Relaxed crystal structures

Sc3Ir3BeSi2 (P-62m), relaxed in r2SCAN:
{"group": "P-62m", "cell": {"a": 6.601, "c": 3.576}, "sites": [["Sc", "3f", 0.3994, 0, 0], ["Ir", "3g", 0.7562, 0, 0.5], ["Be", "1a", 0, 0, 0], ["Si", "2d", "1/3", "2/3", 0.5]]}

Sc3Ir3Si2B (P-62m), relaxed in r2SCAN:
{"group": "P-62m", "cell": {"a": 6.558, "c": 3.547}, "sites": [["Sc", "3f", 0.3954, 0, 0], ["Ir", "3g", 0.7618, 0, 0.5], ["B", "1a", 0, 0, 0], ["Si", "2d", "1/3", "2/3", 0.5]]}

ScRhSi (P-62m), relaxed in r2SCAN:
{"group": "P-62m", "cell": {"a": 6.579, "c": 3.764}, "sites": [["Sc", "3f", 0.419, 0, 0], ["Rh", "3g", 0.7558, 0, 0.5], ["Si", "1a", 0, 0, 0], ["Si", "2d", "1/3", "2/3", 0.5]]}
